Relaxed structures from a DFT study of interstitial H at the intrinsic stacking fault on (111) in InP (F-43m)

They can include metastable forms, forms that only their symmetry keeps from distorting, and reference structures, such as a clean host or a free molecule. Many lattices were held, and may come from another functional. Learned potentials proposed many of the starting structures, and made any amorphous part.

A periodic cell with the fault and a point defect at one site (1 H, 96 In and 96 P atoms, charge +1), relaxed in r2SCAN:
193
Lattice="12.6145 -7.283 0 0 14.566 0 0 0 27.4822" pbc="T T T"
P 12.612 -7.283 2.566
P 10.511 -3.643 2.564
P 4.203 0.001 2.566
P 8.408 -0.001 2.568
P 12.612 -0.006 2.561
P 2.101 3.642 2.566
P 6.305 3.642 2.567
P 10.509 3.641 2.561
P 4.202 7.285 2.568
P 8.406 7.282 2.561
P 2.099 10.926 2.565
P 6.3 10.927 2.561
In 2.1 -1.212 3.417
In 6.305 -1.213 3.418
In 10.51 -1.217 3.417
In -0.001 2.428 3.417
In 4.202 2.428 3.418
In 8.408 2.428 3.416
In 12.611 2.423 3.405
In 2.1 6.069 3.418
In 6.305 6.07 3.416
In 10.508 6.069 3.412
In 4.2 9.713 3.417
In 8.402 9.712 3.405
P 12.607 -4.854 5.997
P 6.301 -1.212 5.997
P 10.507 -1.218 5.995
P 4.197 2.428 5.999
P 8.405 2.429 5.994
P 12.606 2.415 5.98
P 2.097 6.07 5.997
P 6.303 6.072 5.994
P 10.504 6.069 5.989
P 4.195 9.715 5.996
P 8.392 9.716 5.98
P 2.096 13.352 5.996
In 4.2 -2.425 6.847
In 8.403 -2.428 6.844
In 12.61 -2.426 6.848
In 2.093 1.213 6.842
In 6.303 1.217 6.842
In 10.505 1.21 6.84
In 12.606 4.84 6.819
In 4.201 4.858 6.842
In 8.403 4.856 6.845
In 2.095 8.498 6.844
In 6.297 8.5 6.841
In 10.491 8.503 6.819
P 4.2 -2.423 9.431
P 8.402 -2.432 9.424
P 12.611 -2.426 9.431
P 2.088 1.211 9.436
P 6.307 1.222 9.423
P 10.507 1.205 9.419
P 12.603 4.823 9.396
P 4.208 4.859 9.423
P 8.404 4.857 9.425
P 2.091 8.5 9.424
P 6.293 8.504 9.42
P 10.474 8.51 9.396
In 12.573 7.263 10.161
In 6.301 -3.639 10.289
In 10.507 -3.638 10.279
In 4.206 0.009 10.258
In 8.406 -0.005 10.273
In 12.609 0.002 10.289
In 2.106 3.645 10.258
In 6.307 3.646 10.289
In 10.497 3.628 10.276
In 4.194 7.289 10.274
In 8.387 7.285 10.276
In 2.099 10.925 10.279
P 12.305 7.108 12.752
P 6.301 -3.63 12.874
P 10.513 -3.63 12.867
P 4.277 -0.027 12.856
P 8.435 -0.021 12.857
P 6.299 3.64 12.875
P 10.476 3.606 12.862
P 2.113 3.722 12.857
P 0.004 7.276 12.874
P 4.197 7.32 12.858
P 8.36 7.275 12.862
P 2.109 10.924 12.867
H 0.86 0.497 13.192
In 8.403 -2.431 13.746
In 6.382 1.214 13.742
In 10.516 1.192 13.744
In 4.24 4.925 13.742
In 8.4 4.853 13.745
In 2.093 8.498 13.746
In 6.288 8.515 13.744
In 12.594 -2.416 13.779
In 12.589 4.732 13.762
In 10.391 8.542 13.764
In 4.202 12.118 13.779
In 2.625 1.518 13.954
P 10.504 -6.055 16.326
P 4.21 -2.426 16.345
P 8.413 -2.424 16.323
P 6.322 1.219 16.32
P 10.519 1.215 16.32
P 0.003 4.86 16.345
P 4.216 4.866 16.321
P 8.416 4.86 16.32
P 2.107 8.499 16.322
P 6.311 8.503 16.321
P 0.007 12.126 16.324
P 2.135 1.234 16.406
In 6.319 -3.642 17.194
In 10.51 -3.629 17.2
In 4.252 -0.012 17.23
In 8.422 0.001 17.189
In 6.317 3.647 17.187
In 10.508 3.638 17.19
In 2.116 3.69 17.23
In 0.005 7.295 17.194
In 4.212 7.294 17.19
In 8.404 7.282 17.19
In 12.591 7.27 17.159
In 2.111 10.917 17.2
P 0.015 0.006 19.731
P 6.316 -3.639 19.761
P 10.517 -3.639 19.764
P 4.223 0.002 19.786
P 8.42 0.003 19.757
P 6.317 3.645 19.755
P 10.52 3.644 19.756
P 2.115 3.653 19.786
P 0.008 7.286 19.762
P 4.214 7.288 19.758
P 8.418 7.286 19.756
P 2.108 10.924 19.764
In 8.415 -4.855 20.622
In 2.109 -1.214 20.615
In 6.328 -1.216 20.632
In 10.521 -1.21 20.621
In 0.006 2.429 20.615
In 4.222 2.435 20.63
In 8.418 2.43 20.618
In 2.112 6.085 20.632
In 6.316 6.072 20.618
In 10.525 6.075 20.608
In 0.004 9.712 20.622
In 4.214 9.713 20.622
P 8.414 -4.856 23.191
P 2.105 -1.212 23.185
P 6.316 -1.214 23.198
P 10.518 -1.214 23.19
P 0.006 2.425 23.184
P 4.213 2.429 23.197
P 8.415 2.429 23.187
P 2.109 6.073 23.198
P 6.312 6.07 23.188
P 10.52 6.072 23.179
P 0.004 9.712 23.191
P 4.209 9.712 23.19
In 10.517 -6.069 24.045
In 4.208 -2.425 24.044
In 2.108 1.215 24.046
In 10.516 1.214 24.047
In 0.005 4.853 24.044
In 8.417 4.858 24.04
In 6.311 8.497 24.047
In 0.004 12.14 24.045
In 8.418 -2.429 24.051
In 6.316 1.215 24.051
In 4.212 4.858 24.051
In 2.107 8.501 24.051
P 10.514 -6.071 26.616
P 4.205 -2.426 26.616
P 8.413 -2.429 26.622
P 2.104 1.214 26.618
P 6.311 1.214 26.622
P 10.514 1.213 26.618
P 0.003 4.852 26.615
P 4.208 4.857 26.622
P 8.412 4.855 26.613
P 2.104 8.498 26.622
P 6.308 8.497 26.618
P 0.001 12.139 26.617
In 6.306 -3.64 27.469
In 10.516 -3.644 27.472
In 0.002 0 27.472
In 4.207 0.001 27.473
In 8.413 -0.001 27.475
In 2.105 3.641 27.473
In 6.31 3.642 27.473
In 10.513 3.641 27.469
In 0.001 7.28 27.469
In 4.206 7.284 27.475
In 8.411 7.282 27.469
In 2.103 10.927 27.472

A periodic cell with the fault and a point defect at one site (1 H, 96 In and 96 P atoms, charge +1), relaxed in r2SCAN:
193
Lattice="12.6145 -7.283 0 0 14.566 0 0 0 27.4822" pbc="T T T"
P 6.298 -3.637 2.555
P 10.511 -3.641 2.56
P -0.001 0 2.561
P 4.205 0 2.56
P 8.409 -0.001 2.562
P 2.102 3.642 2.56
P 6.315 3.646 2.555
P 10.51 3.64 2.56
P -0.001 7.273 2.555
P 4.204 7.283 2.562
P 8.408 7.282 2.56
P 2.102 10.923 2.56
In 8.4 -4.851 3.39
In 2.103 -1.215 3.406
In 6.307 -1.213 3.412
In 10.51 -1.215 3.413
In -0.001 2.429 3.406
In 4.212 2.432 3.391
In 8.41 2.425 3.413
In 2.104 6.069 3.412
In 6.306 6.07 3.413
In 10.51 6.068 3.405
In -0.001 9.7 3.39
In 4.203 9.709 3.412
P 12.613 -4.855 5.989
P 8.378 -4.838 5.969
P 2.102 -1.215 5.989
P 6.305 -1.212 5.992
P 10.509 -1.216 5.992
P 4.233 2.444 5.97
P 8.41 2.426 5.992
P 12.613 2.392 5.969
P 2.103 6.067 5.992
P 6.306 6.071 5.993
P 10.509 6.068 5.989
P 4.201 9.71 5.992
In 10.474 -6.048 6.78
In 4.207 -2.43 6.839
In 8.406 -2.421 6.849
In 12.613 -2.424 6.839
In 2.137 1.234 6.782
In 10.505 1.209 6.85
In 12.613 4.813 6.78
In 8.404 4.853 6.839
In 2.106 8.492 6.85
In 6.299 8.494 6.849
In 6.312 1.211 6.85
In 4.204 4.862 6.85
P 10.443 -6.03 9.383
P 4.217 -2.434 9.419
P 8.407 -2.427 9.427
P 2.16 1.249 9.385
P 6.304 1.215 9.428
P 10.51 1.213 9.428
P 8.394 4.848 9.419
P 12.612 4.782 9.383
P -0.001 4.872 9.419
P 4.203 4.855 9.428
P 2.1 8.498 9.428
P 6.304 8.498 9.427
In 12.606 7.283 9.655
In 6.315 -3.646 10.303
In 10.521 -3.604 10.297
In 4.226 -0.025 10.298
In 8.407 0.001 10.294
In 12.613 0.012 10.303
In 6.296 3.637 10.303
In 10.475 3.633 10.297
In 2.09 3.675 10.299
In 4.202 7.283 10.294
In 8.381 7.257 10.297
In 2.136 10.917 10.297
H 0.053 0.003 11.818
P 6.307 -3.639 12.881
P 10.513 -3.625 12.874
P 4.215 -0.004 12.876
P 8.41 0.002 12.872
P 6.309 3.644 12.881
P 10.502 3.638 12.875
P 2.103 3.654 12.877
P 0.001 7.284 12.881
P 4.205 7.285 12.872
P 8.399 7.278 12.874
P 2.115 10.921 12.875
P 0.007 0.002 13.237
In 8.403 -2.418 13.746
In 6.317 1.217 13.746
In 10.509 1.207 13.746
In 4.211 4.865 13.746
In 2.106 8.489 13.746
In 6.298 8.501 13.746
In 10.42 -6.013 13.799
In 4.21 -2.427 13.761
In 2.2 1.271 13.816
In 0.002 4.862 13.761
In 8.406 4.855 13.761
In 0.002 12.031 13.807
P 4.206 -2.423 16.333
P 8.411 -2.423 16.322
P 6.311 1.217 16.322
P 10.513 1.216 16.322
P 0.002 4.858 16.333
P 4.208 4.861 16.322
P 8.412 4.859 16.332
P 2.105 8.499 16.322
P 6.308 8.5 16.322
P 10.502 -6.058 16.36
P 2.121 1.227 16.374
P 0.002 12.125 16.366
In 6.311 -3.639 17.185
In 10.51 -3.625 17.202
In 0.003 0.003 17.194
In 4.225 -0.001 17.207
In 8.412 0.003 17.184
In 6.307 3.644 17.185
In 10.503 3.634 17.204
In 2.109 3.663 17.207
In 0.002 7.289 17.185
In 4.207 7.287 17.184
In 8.398 7.283 17.202
In 2.115 10.916 17.204
P 6.31 -3.639 19.755
P 10.513 -3.634 19.767
P 0.001 0.003 19.76
P 4.212 0.001 19.771
P 8.412 0.003 19.754
P 6.308 3.644 19.755
P 10.51 3.641 19.768
P 2.105 3.651 19.771
P 0.002 7.288 19.755
P 4.207 7.287 19.754
P 8.407 7.285 19.767
P 2.108 10.924 19.769
In 8.41 -4.851 20.618
In 2.105 -1.211 20.617
In 6.315 -1.214 20.619
In 10.514 -1.205 20.618
In 0.002 2.433 20.617
In 4.208 2.432 20.619
In 8.406 2.428 20.618
In 2.104 6.08 20.619
In 6.304 6.07 20.617
In 10.512 6.072 20.617
In 0.002 9.712 20.618
In 4.212 9.711 20.619
P 8.41 -4.853 23.189
P 2.102 -1.211 23.187
P 6.311 -1.213 23.19
P 10.513 -1.21 23.188
P 0.001 2.428 23.187
P 4.206 2.43 23.19
P 8.409 2.428 23.189
P 2.104 6.074 23.19
P 6.306 6.07 23.188
P 10.514 6.072 23.187
P 0.001 9.712 23.189
P 4.208 9.712 23.189
In 10.513 -6.067 24.042
In 4.205 -2.425 24.038
In 8.413 -2.426 24.043
In 2.104 1.216 24.042
In 6.308 1.214 24.043
In 10.512 1.217 24.043
In 0.001 4.857 24.037
In 4.205 4.858 24.043
In 8.411 4.858 24.037
In 2.104 8.501 24.044
In 6.309 8.497 24.043
In 0.001 12.14 24.042
P 10.512 -6.069 26.616
P 4.203 -2.426 26.611
P 8.41 -2.427 26.617
P 2.103 1.215 26.616
P 6.308 1.214 26.617
P 10.512 1.214 26.616
P 0 4.854 26.611
P 4.205 4.856 26.617
P 8.411 4.857 26.611
P 2.103 8.498 26.617
P 6.307 8.497 26.616
P 0 12.139 26.616
In 6.304 -3.639 27.461
In 10.513 -3.641 27.465
In 0 0.001 27.465
In 4.205 0 27.465
In 8.41 0 27.467
In 2.102 3.643 27.465
In 6.31 3.644 27.461
In 10.511 3.642 27.465
In 0 7.28 27.461
In 4.205 7.284 27.467
In 8.41 7.283 27.465
In 2.103 10.926 27.465

A periodic cell with the fault and a point defect at one site (1 H, 96 In and 96 P atoms, charge +1), relaxed in r2SCAN:
193
Lattice="12.6145 -7.283 0 0 14.566 0 0 0 27.4822" pbc="T T T"
In 6.32 -3.648 -0.003
In 12.613 0.018 -0.002
In 6.292 3.635 -0.002
H 0.021 -0.007 1.529
P 6.307 -3.639 2.569
P 10.504 -3.633 2.566
P 4.213 0.007 2.567
P 8.409 0.002 2.565
P 2.111 3.65 2.566
P 6.307 3.644 2.569
P 10.511 3.633 2.565
P 0 7.286 2.569
P 4.205 7.285 2.565
P 8.4 7.29 2.566
P 2.103 10.917 2.567
P 0.002 0.001 2.948
In 8.405 -4.85 3.441
In 6.316 -1.214 3.435
In 10.51 -1.202 3.435
In 4.209 2.433 3.441
In 8.402 2.423 3.436
In 2.105 6.081 3.435
In 6.298 6.069 3.436
In 0 9.708 3.441
In 4.212 9.706 3.436
In 2.199 -1.267 3.51
In 0.001 2.54 3.504
In 10.417 6.016 3.503
P 8.408 -4.85 6.008
P 6.309 -1.211 6.006
P 10.514 -1.209 6.006
P 4.208 2.433 6.008
P 8.41 2.431 6.006
P 2.103 6.074 6.006
P 6.308 6.072 6.006
P 0.001 9.712 6.008
P 4.208 9.714 6.006
P 2.12 -1.22 6.061
P 0.001 2.449 6.056
P 10.498 6.064 6.056
In 10.503 -6.06 6.883
In 4.227 -2.436 6.897
In 8.413 -2.421 6.869
In 2.114 1.224 6.884
In 6.31 1.215 6.869
In 10.511 1.217 6.869
In 8.392 4.847 6.895
In 0.002 4.882 6.895
In 4.205 4.862 6.869
In 2.107 8.5 6.869
In 6.307 8.498 6.869
In 0.001 12.13 6.884
P 10.512 -6.064 9.449
P 8.413 -2.423 9.438
P 2.106 1.219 9.45
P 6.309 1.217 9.438
P 10.513 1.218 9.439
P 4.206 4.859 9.439
P 2.105 8.501 9.439
P 6.31 8.5 9.439
P 0.002 12.14 9.45
P 4.215 -2.428 9.459
P 0.002 4.868 9.458
P 8.405 4.855 9.458
In 6.318 -3.642 10.31
In 10.513 -3.635 10.306
In 0.002 0.004 10.305
In 4.21 0.004 10.306
In 8.412 0.004 10.302
In 2.106 3.648 10.307
In 6.302 3.641 10.31
In 10.513 3.642 10.307
In 0.002 7.296 10.31
In 4.207 7.287 10.302
In 8.409 7.287 10.306
In 2.106 10.926 10.306
P 6.312 -3.641 12.885
P 10.513 -3.639 12.882
P 0.002 0.003 12.882
P 4.207 0.003 12.882
P 8.411 0.003 12.879
P 2.105 3.644 12.882
P 6.306 3.643 12.885
P 10.514 3.643 12.882
P 0.001 7.289 12.885
P 4.207 7.286 12.879
P 8.411 7.286 12.882
P 2.104 10.926 12.882
In 10.513 -6.067 13.738
In 4.207 -2.426 13.734
In 8.413 -2.424 13.74
In 2.104 1.216 13.738
In 6.309 1.215 13.739
In 10.512 1.216 13.74
In 0.001 4.859 13.734
In 4.205 4.859 13.74
In 8.411 4.858 13.734
In 2.106 8.499 13.74
In 6.308 8.498 13.74
In 0.001 12.141 13.738
P 10.513 -6.067 16.318
P 4.205 -2.425 16.313
P 8.411 -2.425 16.318
P 2.104 1.216 16.318
P 6.309 1.216 16.318
P 10.513 1.215 16.319
P 0.001 4.856 16.313
P 4.206 4.858 16.319
P 8.413 4.858 16.313
P 2.104 8.498 16.318
P 6.308 8.498 16.319
P 0.001 12.14 16.318
In 6.306 -3.638 17.162
In 10.514 -3.639 17.164
In 0.002 0.002 17.165
In 4.206 0.001 17.165
In 8.411 0.002 17.168
In 2.103 3.644 17.165
In 6.312 3.645 17.162
In 10.513 3.643 17.165
In 0.001 7.282 17.162
In 4.206 7.285 17.168
In 8.411 7.284 17.165
In 2.105 10.927 17.164
P 6.299 -3.636 19.737
P 10.511 -3.639 19.741
P 0 0.001 19.743
P 4.206 0.001 19.742
P 8.41 0.001 19.744
P 2.103 3.644 19.742
P 6.315 3.647 19.737
P 10.511 3.641 19.742
P 0 7.275 19.737
P 4.205 7.284 19.744
P 8.408 7.284 19.742
P 2.103 10.924 19.741
In 8.402 -4.85 20.573
In 2.104 -1.214 20.587
In 6.308 -1.211 20.594
In 10.51 -1.213 20.594
In 0 2.43 20.586
In 4.213 2.433 20.574
In 8.411 2.427 20.594
In 2.104 6.07 20.594
In 6.306 6.072 20.594
In 10.511 6.069 20.587
In 0 9.703 20.573
In 4.204 9.71 20.594
P 12.613 -4.853 23.17
P 8.379 -4.838 23.152
P 2.102 -1.214 23.17
P 6.307 -1.211 23.174
P 10.509 -1.214 23.173
P 4.232 2.445 23.152
P 8.409 2.426 23.174
P 12.613 2.394 23.152
P 2.103 6.069 23.174
P 6.305 6.072 23.174
P 10.51 6.069 23.17
P 4.202 9.709 23.174
In 10.475 -6.048 23.963
In 4.208 -2.43 24.018
In 8.408 -2.42 24.032
In 12.613 -2.422 24.018
In 2.136 1.235 23.964
In 6.312 1.211 24.033
In 10.505 1.211 24.032
In 4.204 4.863 24.033
In 8.404 4.853 24.018
In 2.107 8.494 24.032
In 6.3 8.494 24.032
In -0.001 12.098 23.964
P 10.446 -6.03 26.567
P 4.221 -2.437 26.598
P 8.411 -2.426 26.611
P 12.613 -2.405 26.598
P 6.303 1.212 26.612
P 10.509 1.217 26.611
P 2.163 1.251 26.567
P 8.39 4.846 26.598
P 12.613 4.785 26.567
P 4.2 4.856 26.612
P 2.102 8.501 26.612
P 6.307 8.495 26.611
In 12.61 -7.28 26.845
In 10.527 -3.603 27.476
In 4.226 -0.031 27.476
In 8.407 0.001 27.474
In 10.472 3.638 27.475
In 2.085 3.679 27.475
In 4.203 7.284 27.474
In 8.384 7.252 27.476
In 2.14 10.922 27.476

A periodic cell with the fault and a point defect at one site (1 H, 96 In and 96 P atoms, charge +1), relaxed in r2SCAN:
193
Lattice="12.6145 -7.283 0 0 14.566 0 0 0 27.4822" pbc="T T T"
P 6.324 3.655 2.545
P 6.311 -3.636 2.562
P 10.514 -3.633 2.557
P 0.005 0.006 2.561
P 4.21 0.006 2.562
P 8.413 0.006 2.563
P 2.107 3.649 2.562
P 10.519 3.645 2.558
P 0.003 7.289 2.562
P 4.208 7.288 2.562
P 8.414 7.292 2.558
P 2.107 10.927 2.557
In 8.414 -4.847 3.41
In 2.107 -1.213 3.402
In 6.312 -1.21 3.413
In 10.516 -1.208 3.411
In 0 2.436 3.402
In 4.225 2.443 3.384
In 8.417 2.434 3.408
In 2.105 6.077 3.413
In 6.313 6.077 3.408
In 10.514 6.074 3.398
In 0.006 9.716 3.411
In 4.209 9.716 3.411
P 8.417 -4.847 5.992
P 12.611 -4.844 5.99
P 6.315 -1.214 5.995
P 10.516 -1.21 5.991
P 8.42 2.433 5.987
P 4.247 2.455 5.96
P 2.103 6.08 5.995
P 6.314 6.079 5.988
P 10.5 6.065 5.982
P 0.008 9.717 5.993
P 4.208 9.716 5.991
P 2.109 13.347 5.989
In 2.134 1.234 6.721
In 4.217 -2.427 6.847
In 6.326 1.213 6.839
In 10.519 1.218 6.837
In 0.004 4.869 6.847
In 4.21 4.876 6.839
In 12.603 4.867 6.816
In 6.312 8.505 6.837
In 10.514 8.485 6.815
In 8.419 -2.423 6.853
In 8.401 4.853 6.853
In 2.109 8.507 6.853
P 2.412 1.391 9.303
P 8.415 -2.435 9.431
P 12.605 -2.424 9.428
P 6.36 1.227 9.418
P 10.52 1.182 9.415
P 12.602 4.78 9.41
P 4.24 4.894 9.419
P 8.415 4.86 9.432
P 2.098 8.507 9.431
P 6.282 8.521 9.415
P 10.438 8.526 9.409
P 4.203 12.13 9.428
H 1.254 0.713 9.769
In 6.313 -3.635 10.306
In 10.513 -3.62 10.336
In 4.328 -0.039 10.319
In 8.43 -0.015 10.302
In 6.316 3.648 10.304
In 10.476 3.577 10.3
In 2.128 3.765 10.32
In 0.009 7.286 10.307
In 4.201 7.308 10.302
In 8.335 7.286 10.3
In 2.12 10.917 10.336
In 12.095 6.986 10.508
P 10.508 -3.643 12.902
P 4.214 -0.013 12.881
P 8.407 -0.005 12.879
P 12.611 0 12.882
P 6.303 3.638 12.879
P 10.503 3.633 12.878
P 2.096 3.655 12.882
P 4.2 7.282 12.878
P 8.398 7.278 12.878
P 2.1 10.921 12.902
P 6.306 10.92 12.882
P 12.584 7.265 12.961
In 2.128 1.228 13.721
In 8.4 -2.426 13.755
In 12.606 -2.42 13.762
In 6.314 1.216 13.752
In 10.506 1.206 13.752
In 12.604 4.81 13.792
In 4.21 4.859 13.752
In 8.402 4.85 13.751
In 2.1 8.486 13.755
In 6.298 8.494 13.752
In 10.468 8.509 13.792
In 4.208 12.126 13.762
P 8.404 -2.43 16.328
P 12.61 -2.43 16.332
P 2.093 1.207 16.298
P 6.303 1.211 16.325
P 10.507 1.208 16.326
P 4.202 4.851 16.324
P 8.406 4.852 16.325
P 2.099 8.491 16.328
P 6.301 8.493 16.326
P 4.201 12.134 16.332
P 12.608 4.842 16.353
P 10.498 8.496 16.353
In 10.505 -3.636 17.195
In 4.198 -0.001 17.177
In 8.404 -0.003 17.187
In 12.61 -0.001 17.189
In 2.099 3.634 17.177
In 6.304 3.639 17.185
In 10.499 3.63 17.196
In 4.201 7.278 17.187
In 8.394 7.275 17.196
In 12.61 7.279 17.183
In 2.105 10.914 17.195
In 6.305 10.92 17.189
P 4.2 0.001 19.748
P 2.101 3.637 19.748
P 10.51 -3.641 19.762
P 0.001 0 19.752
P 8.406 -0.001 19.756
P 12.612 -0.001 19.757
P 6.305 3.64 19.754
P 10.508 3.638 19.762
P 4.203 7.28 19.756
P 8.405 7.281 19.762
P 2.102 10.922 19.762
P 6.305 10.922 19.757
In 2.102 -1.214 20.612
In 6.303 -1.214 20.608
In 10.509 -1.212 20.616
In 0 2.427 20.612
In 4.203 2.427 20.611
In 8.405 2.426 20.616
In 12.613 2.425 20.615
In 2.1 6.065 20.608
In 6.304 6.066 20.616
In 10.512 6.069 20.61
In 4.205 9.707 20.616
In 8.407 9.71 20.615
P 8.409 -4.854 23.187
P 2.104 -1.211 23.184
P 6.306 -1.212 23.181
P 10.512 -1.212 23.187
P 0.002 2.429 23.184
P 4.205 2.429 23.183
P 8.409 2.429 23.187
P 2.102 6.069 23.181
P 6.307 6.07 23.187
P 10.515 6.072 23.182
P 0 9.711 23.187
P 4.206 9.711 23.187
In 10.513 -6.067 24.038
In 4.205 -2.426 24.038
In 8.409 -2.425 24.038
In 2.104 1.216 24.039
In 6.307 1.214 24.038
In 10.512 1.216 24.04
In 0.001 4.857 24.038
In 4.204 4.857 24.038
In 8.413 4.859 24.034
In 2.103 8.496 24.038
In 6.308 8.497 24.04
In 0.002 12.14 24.037
P 10.516 -6.064 26.613
P 4.208 -2.424 26.613
P 8.41 -2.422 26.613
P 2.106 1.219 26.615
P 6.309 1.217 26.613
P 10.513 1.218 26.615
P 0.002 4.861 26.613
P 4.206 4.86 26.613
P 8.417 4.863 26.608
P 2.105 8.499 26.613
P 6.309 8.501 26.615
P 0.004 12.143 26.613
In 6.31 -3.637 27.465
In 10.514 -3.636 27.461
In 0.003 0.005 27.463
In 4.208 0.003 27.465
In 8.411 0.005 27.466
In 2.104 3.647 27.465
In 6.315 3.649 27.452
In 10.517 3.646 27.462
In 0.002 7.288 27.465
In 4.207 7.287 27.466
In 8.413 7.289 27.462
In 2.106 10.928 27.461

A periodic cell with the fault and a point defect at one site (1 H, 96 In and 96 P atoms, charge +1), relaxed in r2SCAN:
193
Lattice="12.6145 -7.283 0 0 14.566 0 0 0 27.4822" pbc="T T T"
P 10.482 -3.622 2.535
P 6.337 3.661 2.535
P 2.102 10.892 2.535
P 6.306 -3.641 2.557
P -0.001 0.002 2.554
P 4.206 0.002 2.555
P 8.41 0.004 2.559
P 12.612 0.001 2.558
P 2.103 3.645 2.555
P 10.514 3.642 2.559
P 4.207 7.284 2.559
P 8.409 7.287 2.559
In 12.579 -4.832 3.346
In 4.242 2.451 3.347
In 2.103 13.313 3.347
In 6.312 -1.215 3.403
In 10.512 -1.205 3.416
In 8.416 2.427 3.417
In 12.609 2.426 3.416
In 2.103 6.076 3.403
In 6.308 6.078 3.417
In 10.508 6.069 3.403
In 4.21 9.709 3.416
In 8.403 9.71 3.416
P 12.551 -4.816 5.949
P 2.103 13.282 5.95
P 8.412 -4.855 5.995
P 6.326 -1.222 5.984
P 10.515 -1.212 5.995
P 8.408 2.428 5.996
P 4.268 2.466 5.95
P 2.103 6.092 5.984
P 6.305 6.071 5.996
P 10.495 6.061 5.984
P 0 9.715 5.995
P 4.207 9.716 5.996
In 2.102 1.217 6.219
In 4.244 -2.43 6.86
In 8.424 -2.433 6.866
In 6.331 1.185 6.861
In 10.513 1.216 6.857
In 8.396 4.849 6.866
In 0.016 4.893 6.86
In 4.19 4.894 6.86
In 12.577 4.853 6.86
In 2.104 8.515 6.866
In 6.308 8.499 6.857
In 10.489 8.467 6.86
H 2.112 1.211 8.381
P 10.504 -6.061 9.432
P 8.41 -2.426 9.437
P 12.606 -2.421 9.432
P 6.317 1.221 9.432
P 10.513 1.216 9.43
P 4.216 4.862 9.432
P 8.411 4.857 9.437
P 2.103 8.499 9.437
P 6.308 8.499 9.43
P 0.002 12.129 9.432
P 4.205 12.13 9.432
P 2.104 1.215 9.799
In 10.508 -3.637 10.315
In 8.42 0.001 10.305
In 12.612 0.01 10.305
In 6.314 3.646 10.315
In 10.508 3.636 10.305
In 4.21 7.294 10.305
In 8.402 7.284 10.305
In 2.104 10.92 10.316
In 6.314 10.919 10.305
In 4.3 -0.053 10.372
In 2.104 3.752 10.37
In 12.522 7.23 10.369
P 6.309 -3.641 12.881
P 10.515 -3.641 12.888
P 4.222 -0.007 12.929
P 8.412 0.001 12.881
P 6.307 3.642 12.888
P 10.512 3.642 12.881
P 2.104 3.66 12.927
P 0.001 7.286 12.88
P 4.206 7.286 12.881
P 8.41 7.284 12.881
P 12.601 7.276 12.927
P 2.103 10.928 12.888
In 8.41 -2.426 13.747
In 10.513 1.215 13.746
In 8.412 4.857 13.747
In 2.103 8.497 13.747
In 6.308 8.498 13.746
In 12.604 -2.415 13.767
In 2.104 1.215 13.758
In 6.325 1.22 13.768
In 12.612 4.841 13.767
In 4.218 4.868 13.767
In 10.498 8.503 13.767
In 4.209 12.123 13.768
P 10.509 -6.065 16.338
P 8.409 -2.426 16.323
P 12.611 -2.424 16.337
P 2.103 1.215 16.329
P 6.314 1.218 16.338
P 10.514 1.215 16.322
P 4.211 4.859 16.338
P 8.413 4.857 16.323
P 2.104 8.496 16.323
P 6.309 8.498 16.322
P 0.001 12.134 16.338
P 4.206 12.134 16.338
In 6.312 -3.643 17.184
In 10.508 -3.637 17.19
In -0.001 0 17.182
In 4.208 0 17.181
In 8.416 0 17.185
In 2.104 3.645 17.181
In 6.314 3.646 17.189
In 10.51 3.64 17.185
In 0.001 7.288 17.184
In 4.208 7.289 17.185
In 8.407 7.283 17.185
In 2.103 10.919 17.19
P 6.309 -3.642 19.755
P 10.511 -3.64 19.759
P 0.001 0.001 19.753
P 4.204 0.001 19.752
P 8.412 0 19.755
P 2.103 3.641 19.752
P 6.309 3.643 19.759
P 10.512 3.641 19.755
P 0 7.285 19.755
P 4.206 7.285 19.755
P 8.409 7.283 19.755
P 2.103 10.924 19.759
In 8.41 -4.856 20.61
In 2.103 -1.213 20.607
In 6.308 -1.213 20.603
In 10.514 -1.212 20.61
In 0.001 2.428 20.607
In 4.205 2.429 20.607
In 8.411 2.427 20.61
In 2.103 6.07 20.604
In 6.307 6.071 20.61
In 10.513 6.07 20.604
In 0 9.711 20.61
In 4.207 9.712 20.61
P 8.409 -4.854 23.184
P 2.102 -1.213 23.182
P 6.305 -1.212 23.177
P 10.513 -1.212 23.184
P 0 2.428 23.182
P 4.205 2.429 23.182
P 8.41 2.428 23.184
P 2.102 6.068 23.177
P 6.308 6.07 23.184
P 10.514 6.071 23.178
P 0 9.711 23.184
P 4.206 9.711 23.184
In 10.512 -6.068 24.031
In 4.205 -2.426 24.031
In 8.407 -2.424 24.028
In 2.103 1.215 24.032
In 6.308 1.214 24.031
In 10.512 1.215 24.035
In 0.001 4.856 24.031
In 4.204 4.857 24.031
In 8.414 4.858 24.028
In 2.103 8.494 24.028
In 6.308 8.497 24.034
In 0 12.139 24.031
P 10.511 -6.067 26.608
P 4.206 -2.427 26.608
P 8.401 -2.421 26.603
P 2.103 1.216 26.61
P 6.309 1.215 26.608
P 10.512 1.216 26.611
P 0 4.858 26.608
P 4.205 4.859 26.608
P 8.418 4.862 26.604
P 2.103 8.489 26.604
P 6.308 8.498 26.611
P -0.001 12.139 26.608
In 10.504 -3.635 27.439
In 6.316 3.648 27.439
In 2.103 10.917 27.439
In 6.307 -3.641 27.46
In -0.001 0.001 27.453
In 4.207 0.001 27.453
In 8.411 0.004 27.461
In 12.613 0.002 27.46
In 2.103 3.645 27.453
In 10.514 3.642 27.461
In 4.207 7.285 27.461
In 8.409 7.287 27.461
